Relaxed surfaces of Rh2BiTe3 (P21)

Miller indices refer to the conventional cell with roughly a = 6.5 Å, b = 6.5 Å, c = 6.5 Å, beta = 91.0°. A slab's termination, or an adsorbate's site, needn't be the most stable one. Unless it was free, the lattice is the bulk crystal's, which may come from another functional.

A (001) slab with C added as an adsorbate (4 Bi, 1 C, 8 Rh and 12 Te atoms), relaxed in RPBE with the first 16 atoms held:
25
Lattice="6.6167 0 0 0 6.627 0 0 0 26.1074" pbc="T T F"
Te 2.366 0.983 5.948
Te 0.918 4.369 6.09
Rh 3.199 3.32 6.927
Rh 0.088 0.053 7.077
Te 5.703 2.52 7.543
Bi 4.089 5.828 7.624
Bi 2.276 2.347 9.275
Te 0.717 5.701 9.391
Rh 6.409 3.269 10.143
Rh 3.133 6.505 10.199
Te 5.568 0.788 10.995
Te 3.949 4.078 11.002
Te 2.226 0.764 12.605
Te 0.607 4.101 12.613
Rh 3.043 3.191 13.408
Rh 6.383 6.583 13.465
Te 5.448 2.384 14.2
Bi 3.902 5.649 14.417
Bi 2.06 2.506 15.935
Te 0.502 5.855 16.035
Rh 5.857 3.514 16.517
Rh 2.934 6.568 16.752
C 3.924 3.159 17.165
Te 4.87 1.345 17.838
Te 4.093 4.823 18.392

A (001) slab with C added as an adsorbate (4 Bi, 1 C, 8 Rh and 12 Te atoms), relaxed in RPBE with the first 16 atoms held:
25
Lattice="6.6167 0 0 0 6.627 0 0 0 26.1074" pbc="T T F"
Te 2.366 0.983 5.948
Te 0.918 4.369 6.09
Rh 3.199 3.32 6.927
Rh 0.088 0.053 7.077
Te 5.703 2.52 7.543
Bi 4.089 5.828 7.624
Bi 2.276 2.347 9.275
Te 0.717 5.701 9.391
Rh 6.409 3.269 10.143
Rh 3.133 6.505 10.199
Te 5.568 0.788 10.995
Te 3.949 4.078 11.002
Te 2.226 0.764 12.605
Te 0.607 4.101 12.613
Rh 3.043 3.191 13.408
Rh 6.383 6.583 13.465
Te 5.461 2.364 14.185
Bi 3.856 5.666 14.465
Bi 2.047 2.443 15.924
Te 0.4 5.787 16.007
Rh 6.078 3.31 16.514
Rh 2.84 6.622 16.801
C 4.818 3.352 17.902
Te 4.941 1.195 17.98
Te 2.992 4.368 18.136

A (001) slab with C added as an adsorbate (4 Bi, 1 C, 8 Rh and 12 Te atoms), relaxed in RPBE with the first 16 atoms held:
25
Lattice="6.6167 0 0 0 6.627 0 0 0 26.1074" pbc="T T F"
Te 2.366 0.983 5.948
Te 0.918 4.369 6.09
Rh 3.199 3.32 6.927
Rh 0.088 0.053 7.077
Te 5.703 2.52 7.543
Bi 4.089 5.828 7.624
Bi 2.276 2.347 9.275
Te 0.717 5.701 9.391
Rh 6.409 3.269 10.143
Rh 3.133 6.505 10.199
Te 5.568 0.788 10.995
Te 3.949 4.078 11.002
Te 2.226 0.764 12.605
Te 0.607 4.101 12.613
Rh 3.043 3.191 13.408
Rh 6.383 6.583 13.465
Te 5.46 2.377 14.206
Bi 3.909 5.664 14.332
Bi 2.248 2.479 16.01
Te 0.562 5.923 16.079
Rh 3.056 6.599 16.732
Rh 6.303 3.408 17.06
Te 5.311 0.912 17.715
Te 3.768 4.274 17.815
C 0.548 3.692 18.477

A (001) slab (4 Bi, 8 Rh and 12 Te atoms), relaxed in RPBE with the first 16 atoms held:
24
Lattice="6.6167 0 0 0 6.627 0 0 0 26.1074" pbc="T T F"
Te 2.366 0.983 5.948
Te 0.918 4.369 6.09
Rh 3.199 3.32 6.927
Rh 0.088 0.053 7.077
Te 5.703 2.52 7.543
Bi 4.089 5.828 7.624
Bi 2.276 2.347 9.275
Te 0.717 5.701 9.391
Rh 6.409 3.269 10.143
Rh 3.133 6.505 10.199
Te 5.568 0.788 10.995
Te 3.949 4.078 11.002
Te 2.226 0.764 12.605
Te 0.607 4.101 12.613
Rh 3.043 3.191 13.408
Rh 6.383 6.583 13.465
Te 5.457 2.386 14.216
Bi 3.899 5.659 14.331
Bi 2.087 2.517 15.987
Te 0.475 5.833 16.066
Rh 6.087 3.371 16.529
Rh 2.976 0.001 16.68
Te 5.262 1.056 17.513
Te 3.812 4.297 17.664

A (001) slab with CH3 added as an adsorbate (4 Bi, 1 C, 3 H, 8 Rh and 12 Te atoms), relaxed in RPBE with the first 16 atoms held:
28
Lattice="6.6167 0 0 0 6.627 0 0 0 26.1074" pbc="T T F"
Te 2.366 0.983 5.948
Te 0.918 4.369 6.09
Rh 3.199 3.32 6.927
Rh 0.088 0.053 7.077
Te 5.703 2.52 7.543
Bi 4.089 5.828 7.624
Bi 2.276 2.347 9.275
Te 0.717 5.701 9.391
Rh 6.409 3.269 10.143
Rh 3.133 6.505 10.199
Te 5.568 0.788 10.995
Te 3.949 4.078 11.002
Te 2.226 0.764 12.605
Te 0.607 4.101 12.613
Rh 3.043 3.191 13.408
Rh 6.383 6.583 13.465
Te 5.467 2.425 14.238
Bi 3.912 5.651 14.307
Bi 2.143 2.472 15.992
Te 0.517 5.808 16.032
Rh 6.211 3.32 16.704
Rh 3.022 6.584 16.657
Te 5.326 0.948 17.537
Te 3.848 4.252 17.62
C 0.324 3.593 18.723
H 0.761 4.593 18.837
H 1.091 2.839 18.944
H 6.123 3.481 19.446

A (001) slab with CH3 added as an adsorbate (4 Bi, 1 C, 3 H, 8 Rh and 12 Te atoms), relaxed in RPBE with the first 16 atoms held:
28
Lattice="6.6167 0 0 0 6.627 0 0 0 26.1074" pbc="T T F"
Te 2.366 0.983 5.948
Te 0.918 4.369 6.09
Rh 3.199 3.32 6.927
Rh 0.088 0.053 7.077
Te 5.703 2.52 7.543
Bi 4.089 5.828 7.624
Bi 2.276 2.347 9.275
Te 0.717 5.701 9.391
Rh 6.409 3.269 10.143
Rh 3.133 6.505 10.199
Te 5.568 0.788 10.995
Te 3.949 4.078 11.002
Te 2.226 0.764 12.605
Te 0.607 4.101 12.613
Rh 3.043 3.191 13.408
Rh 6.383 6.583 13.465
Te 5.459 2.384 14.216
Bi 3.9 5.684 14.313
Bi 2.062 2.422 15.961
Te 0.481 5.777 16.074
Rh 6.125 3.29 16.597
Rh 2.968 6.607 16.737
Te 5.299 0.97 17.574
Te 3.843 4.246 17.575
C 3.331 3.815 19.677
H 2.242 3.882 19.766
H 3.687 2.813 19.929
H 3.823 4.577 20.287
